Relaxed structures: amorphous N50Si50 at 2.854 g/cm³

A learned potential made each cell by melting and quenching, and DFT then relaxed it at 0 K.

A cell of the glass, at a fixed density (N50Si50), relaxed in r2SCAN+rVV10:
100
Lattice="10.6985 0 0 0 10.6985 0 0 0 10.6985" pbc="T T T"
Si 4.907 8.071 0.177
N 0.687 8.613 0.162
N 3.916 9.478 0.329
N 6.279 4.335 0.478
Si 4.744 5.202 0.671
N 6.317 8.955 0.724
N 9.545 0.16 0.754
Si 10.309 7.401 0.783
N 0.53 5.979 0.93
Si 5.354 10.37 0.9
N 1.596 0.565 0.97
Si 0.376 10.059 1.044
N 3.873 2.467 1.244
Si 2.905 3.905 1.18
N 4.839 6.797 1.361
Si 7.758 8.267 1.353
Si 7.587 3.737 1.466
N 7.647 1.984 2.093
Si 9.006 0.925 2.263
N 7.431 6.792 2.32
N 1.75 4.129 2.458
N 9.964 7.541 2.518
N 5.034 0.242 2.55
Si 0.729 5.528 2.587
Si 1.323 0.899 2.663
Si 4.292 1.785 2.789
Si 5.767 6.894 2.819
N 0.772 9.824 2.777
N 10.454 1.794 2.852
N 9.873 4.912 3.197
Si 8.055 9.769 3.222
Si 8.821 6.352 3.292
N 2.644 1.731 3.519
Si 7.118 2.925 3.46
Si 0.515 8.257 3.501
N 1.472 6.75 3.669
N 5.355 2.869 3.801
Si 10.007 3.223 3.818
Si 5.809 9.968 3.825
N 5.382 8.278 3.852
Si 2.098 3.339 3.962
N 5.372 5.823 4.126
N 8.485 2.845 4.576
Si 4.794 4.306 4.74
N 3.09 4.516 4.715
N 0.666 3.29 4.881
N 8.48 6.88 4.923
Si 2.305 6.082 5.087
Si 8.78 8.604 5.086
N 10.559 8.698 5.077
Si 5.072 7.194 5.177
N 3.433 7.237 5.768
Si 0.624 9.825 5.972
N 2.251 9.862 6.239
Si 5.629 10.53 6.181
Si 8.352 3.272 6.258
N 7.328 4.643 6.285
Si 0.715 3.978 6.45
N 1.214 5.674 6.358
Si 7.663 6.312 6.361
N 6.141 7.151 6.54
Si 5.768 3.999 6.832
N 0.216 0.438 6.941
Si 3.119 8.544 6.881
Si 7.785 9.801 6.892
N 9.78 3.986 6.958
Si 6.589 1.811 7.154
Si 3.371 2.183 7.194
N 4.677 9.315 7.215
N 1.77 3.169 7.529
Si 1.955 0.418 7.555
N 8.639 6.612 7.79
Si 1.631 6.194 7.945
Si 5.801 8.179 7.922
Si 9.619 10.691 8.03
N 1.97 7.872 8.104
Si 9.432 5.148 8.21
N 5.722 4.751 8.411
N 7.306 8.885 8.359
N 3.037 5.39 8.474
N 10.049 9.009 8.502
N 3.848 2.64 8.949
Si 2.581 3.774 8.9
N 0.282 5.599 8.918
Si 8.678 7.977 8.908
Si 0.958 8.852 9.141
N 1.811 10.341 9.1
Si 4.549 5.743 9.161
N 8.44 4.359 9.339
N 5.027 7.411 9.261
Si 6.91 1.598 9.475
Si 6.768 3.958 9.535
Si 9.166 1.156 10.034
Si 4.133 1.733 10.36
Si 0.486 4.768 10.447
N 5.664 0.94 10.481
N 1.914 3.852 10.462
Si 2.767 10.696 10.524
Si 9.31 3.473 10.581
N 8.779 7.664 10.677

A cell of the glass, at a fixed density (N50Si50), relaxed in r2SCAN+rVV10:
100
Lattice="10.6985 0 0 0 10.6985 0 0 0 10.6985" pbc="T T T"
N 3.728 7.644 0.036
Si 0.632 7.76 0.092
Si 7.237 9.491 0.161
Si 2.844 4.477 0.32
Si 9.181 3.351 0.726
Si 5.221 7.048 0.709
N 8.34 4.927 0.76
N 5.988 8.608 1.024
N 8.689 9.733 1.122
N 3.7 10.324 1.085
N 0.8 1.124 1.197
N 8.452 1.787 1.19
Si 6.747 1.357 1.317
N 5.923 2.936 1.349
Si 1.177 2.866 1.37
Si 1.95 10.504 1.422
Si 9.641 0.54 1.523
N 10.39 3.424 2.018
N 2.424 3.976 2.038
Si 5.068 9.693 2.024
N 4.935 5.997 2.11
Si 8.254 5.889 2.261
Si 8.822 8.413 2.298
Si 0.006 7.136 2.39
N 6.309 0.19 2.641
Si 5.685 4.319 2.649
N 9.77 5.753 3.062
N 7.112 5.18 3.347
N 4.437 8.679 3.287
Si 4.383 6.939 3.549
Si 10.281 4.164 3.631
Si 1.669 9.951 3.62
Si 10.132 10.616 3.618
Si 2.522 4.683 3.721
N 2.729 6.476 3.881
N 8.705 9.369 3.909
Si 1.387 7.689 4.06
Si 7.166 10.49 4.156
Si 4.361 3.393 4.502
N 1.041 4.352 4.593
Si 3.204 0.865 4.742
N 9.33 3.194 4.783
Si 4.491 9.576 4.793
Si 6.92 5.911 4.989
N 5.32 6.635 5.029
Si 9.385 1.501 5.069
N 6.186 9.509 5.12
N 7.682 1.059 5.216
N 0.181 8.003 5.442
Si 9.117 8.421 5.45
N 8.167 6.986 5.679
N 7.062 4.567 6.059
N 3.795 8.762 6.161
Si 8.639 3.873 6.301
Si 0.783 4.677 6.374
N 2.621 0.64 6.45
N 10.324 0.939 6.483
Si 5.645 3.547 6.505
N 9.835 5.066 6.586
Si 4.655 7.265 6.598
N 8.435 9.491 6.693
Si 6.821 1.434 6.77
Si 6.674 9.354 6.78
N 1.616 6.129 6.929
Si 1.21 1.488 7.055
Si 0.797 7.706 7.057
Si 8.96 6.354 7.191
Si 3.089 9.836 7.334
N 1.032 3.228 7.382
N 5.948 0.067 7.462
N 6.017 7.905 7.522
Si 9.228 0.089 7.574
Si 3.136 5.858 7.83
N 10.002 7.51 7.894
N 1.606 9.082 7.863
N 8.087 1.283 8.028
Si 4.058 3.539 8.346
N 7.953 6.013 8.525
Si 8.408 2.871 8.559
N 1.219 1.143 8.757
Si 6.837 7.279 8.877
N 3.928 10.013 8.929
N 9.956 10.062 8.977
Si 5.318 0.433 9.072
Si 0.727 2.798 9.137
Si 0.934 10.199 9.088
N 4.848 2.026 9.238
Si 9.527 8.42 9.293
N 7.096 3.568 9.52
N 7.804 8.536 9.549
N 9.759 3.072 9.696
Si 7.463 5.182 9.968
N 4.306 4.236 10.121
Si 2.524 6.538 10.058
N 6.2 6.353 10.197
Si 5.57 3.125 10.323
Si 3.408 9.294 10.399
N 6.403 0.299 10.547
N 1.599 3.392 10.47
N 1.581 9.47 10.616

A cell of the glass, at a fixed density (N50Si50), relaxed in r2SCAN+rVV10:
100
Lattice="10.6985 0 0 0 10.6985 0 0 0 10.6985" pbc="T T T"
Si 5.264 7.147 0.129
Si 8.216 3.243 0.247
Si 5.902 4.045 0.243
Si 7.871 9.312 0.257
N 1.512 2.406 0.372
Si 7.506 0.932 0.625
N 3.594 6.5 0.637
N 0.568 6.391 0.675
N 9.3 8.421 0.906
N 10.508 0.815 0.985
Si 1.591 0.811 1.433
Si 3.925 0.831 1.491
N 2.691 4.148 1.604
Si 6.202 8.538 1.769
Si 9.2 0.707 2.132
Si 1.279 3.259 2.073
Si 3.409 5.63 2.156
Si 5.941 1.366 2.314
Si 9.004 3.66 2.389
Si 0.494 6.037 2.357
Si 6.103 4.334 2.498
N 10.666 4.324 2.463
Si 9.11 8.358 2.559
N 1.305 1.789 3.012
N 7.452 7.983 2.998
N 7.78 4.721 3.075
N 4.918 5.496 3.074
N 2.081 6.233 3.113
N 10.152 7.119 3.199
N 9.434 10.005 3.196
Si 4.891 10.127 3.156
N 9.042 2.113 3.267
N 5.869 2.826 3.291
Si 1.02 1.563 4.693
Si 8.014 5.034 4.743
Si 7.194 7.89 4.681
Si 5.02 5.775 4.788
Si 2.192 6.402 4.839
Si 8.745 2.221 4.949
Si 10.079 7.099 4.927
Si 9.352 9.969 4.907
Si 5.773 2.803 4.955
N 4.528 10.115 5.003
N 5.524 7.412 5.118
N 8.391 6.647 5.25
N 1.894 0.227 5.337
N 3.441 5.266 5.324
N 1.362 3.153 5.428
N 9.224 3.901 5.368
N 6.339 4.661 5.439
N 2.649 8.014 5.384
N 10.515 8.744 5.373
N 7.731 9.407 5.391
N 4.12 2.358 5.465
N 0.586 5.95 5.462
N 9.896 0.937 5.588
N 7.127 1.974 5.576
Si 3.573 0.658 5.803
Si 4.324 8.543 5.768
Si 1.433 9.23 5.841
Si 2.994 3.647 5.927
Si 0.133 4.318 5.965
Si 7.319 9.689 7.045
Si 6.919 1.869 7.326
Si 6.689 4.785 7.405
N 3.406 0.489 7.544
N 4.634 8.684 7.485
N 6.256 0.281 7.559
Si 9.71 0.829 7.563
N 3.004 3.947 7.635
N 1.363 9.269 7.56
N 8.608 2.148 7.736
N 5.928 3.237 7.736
N 0.153 4.186 7.701
N 8.881 10.062 7.749
N 5.369 5.736 7.923
N 7.155 8.191 7.95
N 8.127 4.895 8.348
Si 4.758 10.316 8.275
Si 1.896 0.039 8.402
Si 9.339 3.632 8.382
Si 4.555 4.144 8.386
Si 5.567 7.479 8.401
N 0.416 1.058 8.586
Si 1.656 4.646 8.577
Si 1.002 7.971 8.647
N 1.764 6.356 8.83
Si 8.599 8.704 8.826
N 10.021 7.747 9.01
N 9.688 3.057 9.96
N 4.355 3.742 10.058
N 1.74 8.43 10.128
Si 0.064 1.768 10.24
Si 8.034 5.486 10.157
Si 2.07 6.828 10.538
Si 2.402 9.933 10.543
Si 2.689 3.69 10.608
N 6.362 5.729 10.612
Si 9.789 7.076 10.632
Si 4.685 9.939 10.638

A cell of the glass, at a fixed density (N50Si50), relaxed in r2SCAN+rVV10:
100
Lattice="10.6985 0 0 0 10.6985 0 0 0 10.6985" pbc="T T T"
N 5.828 3.486 0.148
Si 9.348 0.023 0.164
Si 7.496 4.214 0.163
N 5.993 9.126 0.235
N 1.774 7.588 0.445
Si 6.831 7.597 0.475
Si 9.296 7.794 0.53
N 1.127 2.447 0.581
N 1.964 10.358 0.582
Si 5.081 1.951 0.674
Si 2.488 3.483 0.656
N 10.23 9.282 0.691
Si 7.222 10.256 0.816
Si 10.199 2.806 0.996
Si 2.907 6.463 1.089
Si 1.154 8.993 1.267
N 6.191 0.911 1.446
Si 2.072 1.179 1.393
N 9.559 1.269 1.366
N 2.01 4.99 1.354
N 3.502 2.221 1.469
N 6.412 6.539 1.881
Si 7.804 5.391 2.126
N 10.405 3.709 2.522
N 3.57 6.991 2.644
Si 9.453 6.913 2.664
Si 1.022 4.809 2.807
Si 6.78 0.449 2.985
Si 8.954 1.043 2.969
N 1.492 8.938 3.034
N 1.637 1.08 3.088
Si 5.221 6.55 3.118
N 7.82 4.258 3.45
N 0.156 6.162 3.544
N 9.73 10.32 3.643
Si 9.202 3.224 3.741
Si 8.587 8.964 3.749
N 6.873 9.536 3.691
N 2.283 4.085 3.813
Si 0.768 10.359 3.799
N 5.197 4.977 3.929
Si 2.757 7.991 3.864
Si 2.22 2.384 4.097
Si 5.776 8.442 4.426
N 4.082 8.997 4.466
Si 5.698 1.715 4.618
Si 3.794 4.327 4.668
Si 6.752 4.586 4.737
N 3.989 2.459 4.772
Si 0.45 6.512 5.222
N 2.101 7.149 5.287
N 6.664 2.918 5.433
N 9.499 3.17 5.489
N 1.4 2.265 5.609
N 7.269 5.749 5.848
Si 1.164 0.531 5.883
N 5.27 0.508 5.938
Si 8.5 8.283 5.973
Si 3.99 9.725 5.998
N 10.113 7.542 6.143
N 6.544 8.659 6.137
N 0.864 5.139 6.245
N 2.811 0.21 6.299
Si 3.849 1.575 6.328
Si 0.32 3.483 6.342
N 3.697 4.949 6.291
Si 8.088 2.629 6.43
Si 2.381 5.985 6.659
N 7.92 0.904 6.923
Si 6.579 10.518 6.887
N 0.04 0.503 7.09
Si 6.995 5.056 7.374
Si 5.291 8.422 7.459
N 8.866 9.138 7.505
N 4.123 2.558 7.625
Si 4.761 4.253 7.552
Si 9.236 0.073 7.737
N 8.119 3.723 7.779
Si 10.241 8.114 7.86
N 0.121 3.08 8.058
N 2.511 6.65 8.272
N 5.95 9.835 8.294
Si 0.45 1.439 8.519
Si 9.511 4.007 8.832
N 0.906 8.83 8.796
N 2.067 0.969 8.929
Si 3.477 1.999 9.124
Si 3.901 7.323 9.079
N 9.791 0.651 9.307
Si 9.789 6.35 9.296
N 3.602 9.078 9.407
Si 6.997 6.018 9.474
Si 1.234 7.185 9.455
Si 2.091 9.982 9.521
Si 5.047 10.003 9.755
N 3.3 3.556 9.892
Si 4.778 4.668 9.875
N 4.618 0.974 9.984
N 9.125 3.494 10.474
N 4.038 6.233 10.491

A cell of the glass, at a fixed density (N50Si50), relaxed in r2SCAN+rVV10:
100
Lattice="10.6985 0 0 0 10.6985 0 0 0 10.6985" pbc="T T T"
Si 7.359 3.367 0.039
Si 10.606 6.03 0.001
N 2.638 9.184 0.084
Si 4.353 3.847 0.34
Si 0.734 8.961 0.269
N 0.554 4.637 0.838
N 0.202 7.458 1.002
Si 5.637 2.071 1.083
N 6.18 6.503 1.076
Si 0.02 1.152 1.194
Si 7.888 5.96 1.293
N 7.907 4.262 1.505
N 0.522 10.186 1.451
N 7.363 0.051 1.718
N 3.196 0.316 1.777
Si 3.384 9.305 1.851
N 1.198 2.145 2.083
Si 3.23 4.685 2.14
Si 1.067 3.85 2.349
N 4.979 8.755 2.267
Si 5.167 6.973 2.437
Si 8.755 0.821 2.572
N 3.536 6.331 2.645
Si 10.273 7.28 2.649
Si 7.241 3.209 2.657
N 8.64 6.668 2.687
Si 6.266 9.869 2.838
N 2.236 8.625 2.923
Si 2.361 1.275 2.976
Si 0.884 9.679 3.083
Si 5.148 1.96 3.303
N 8.464 2.296 3.477
N 10.222 8.76 3.506
N 0.73 6.397 3.67
Si 2.359 7.123 3.713
N 7.361 8.869 3.685
N 5.968 3.503 3.82
N 3.532 2.118 3.89
N 0.298 3.766 3.893
N 6.003 6.361 3.852
N 5.644 0.376 3.951
Si 7.531 7.205 3.994
Si 8.867 9.695 4.016
N 1.448 0.26 4.071
Si 9.576 2.983 4.576
Si 5.502 4.877 4.774
Si 0.092 5.203 4.79
N 9.119 4.589 5.184
N 3.783 4.469 5.281
N 2.907 7.165 5.384
Si 3.603 2.72 5.525
Si 5.055 0.203 5.606
N 8.206 7.085 5.574
Si 2.016 0.238 5.727
N 8.98 9.79 5.71
N 10.083 1.849 5.807
N 3.527 10.014 5.82
N 4.925 1.85 6.243
N 2.174 1.988 6.194
Si 8.079 5.48 6.243
Si 2.751 5.592 6.17
N 6.325 5.154 6.319
N 0.97 5.342 6.329
Si 9.846 0.29 6.536
Si 3.54 8.382 6.5
Si 8.831 8.309 6.626
Si 0.679 2.52 6.847
N 0.791 10.355 6.797
N 6.101 10.433 6.88
N 5.141 7.782 7.024
N 10.446 7.812 7.128
Si 5.338 6.081 7.506
Si 5.974 1.354 7.65
Si 10.641 6.165 7.648
N 3.544 5.585 7.689
N 8.927 5.568 7.76
Si 6.146 8.996 7.848
Si 0.848 8.966 7.874
N 2.54 8.493 7.996
N 9.112 0.393 8.078
N 7.885 8.625 8.091
Si 8.357 1.924 8.464
Si 10.324 3.238 8.707
N 6.278 5.936 8.965
Si 8.909 9.727 9.15
Si 7.956 5.279 9.216
Si 2.613 5.7 9.204
N 0.829 6.211 9.152
N 5.072 9.306 9.228
Si 3.584 8.44 9.443
N 0.011 9.261 9.417
Si 5.228 0.345 9.792
Si 1.104 1.838 9.9
N 3.778 6.804 9.993
N 8.073 1.84 10.217
Si 5.261 5.923 10.393
N 8.827 6.125 10.506
Si 2.02 3.915 10.556
Si 7.431 0.238 10.658
Si 2.986 0.407 10.687

A cell of the glass, at a fixed density (N50Si50), relaxed in r2SCAN+rVV10:
100
Lattice="10.6985 0 0 0 10.6985 0 0 0 10.6985" pbc="T T T"
Si 3.682 0.41 0.031
Si 6.383 10.177 0.138
Si 5.621 2.547 0.161
N 5.265 0.842 0.51
N 8.475 3.225 0.492
Si 10.134 3.596 0.53
N 2.459 4.594 0.475
Si 1.042 1.05 0.641
N 2.64 1.696 0.594
Si 2.335 9.303 0.683
Si 1.226 5.771 1.009
Si 4.702 7.56 1.011
Si 8.984 6.028 1.206
Si 2.49 3.15 1.433
N 10.423 4.985 1.51
N 0.439 2.488 1.557
N 3.09 8.009 1.623
N 1.071 10.252 1.564
Si 9.134 8.294 1.673
N 5.911 3.297 1.767
Si 7.617 3.693 1.914
Si 6.954 9.009 2.112
N 7.649 5.407 2.257
N 5.898 7.576 2.276
Si 1.978 7.036 2.658
N 3.279 3.247 3.003
Si 3.925 0.032 3.245
Si 10.231 2.415 3.174
N 8.563 2.958 3.193
Si 5.007 3.694 3.188
Si 6.454 6.276 3.282
Si 0.973 10.609 3.307
N 4.943 5.41 3.531
Si 0.084 8.068 3.481
N 2.345 0.849 3.579
N 10.198 0.753 3.568
N 2.267 6.297 4.228
Si 7.588 9.424 4.208
Si 2.317 2.441 4.318
N 0.603 3.08 4.397
N 0.924 9.336 4.477
N 6.026 3.217 4.612
N 4.754 0.449 4.735
Si 7.807 3.037 4.75
N 10.202 6.961 4.74
Si 9.069 0.26 4.81
Si 3.793 5.764 4.786
N 7.065 6.615 4.992
Si 8.564 7.534 5.214
Si 1.005 6.432 5.507
N 8.253 1.603 5.571
Si 5.917 10.198 5.613
Si 3.588 1.184 5.844
N 8.789 4.116 5.794
N 3.597 4.317 5.776
Si 10.524 3.634 5.908
N 4.415 6.823 6.025
Si 5.18 3.582 6.14
Si 1.53 9.337 6.193
N 0.91 4.923 6.423
Si 6.027 6.428 6.473
N 2.919 10.37 6.527
N 1.78 7.616 6.552
N 8.712 8.185 6.829
Si 9.393 9.795 6.838
N 6.237 4.732 6.919
N 4.586 2.18 6.971
N 10.453 2.356 7.139
Si 2.431 4.386 7.146
Si 8.796 1.779 7.227
Si 7.911 4.415 7.324
Si 3.24 7.115 7.334
N 5.707 10.202 7.278
N 0.339 9.821 7.376
Si 4.06 10.005 7.826
N 8.528 0.189 7.864
N 6.41 7.237 8.034
N 2.227 2.921 8.07
N 7.985 2.952 8.207
N 8.691 5.701 8.166
N 3.074 5.569 8.264
Si 8.138 7.381 8.271
N 3.893 8.34 8.299
Si 3.79 2.236 8.522
Si 0.629 2.461 8.629
Si 6.985 0.249 8.737
N 3.687 0.56 8.996
Si 0.341 9.936 9.12
Si 5.184 7.636 9.227
Si 9.977 5.452 9.306
N 10.63 3.777 9.593
N 0.536 0.958 9.659
Si 7.604 2.308 9.833
N 4.42 3.341 9.757
Si 3.661 4.976 9.881
N 1.492 8.807 9.922
Si 0.506 7.29 10.02
Si 9.268 8.646 10.028
N 4.606 6.366 10.37
N 5.37 8.722 10.558
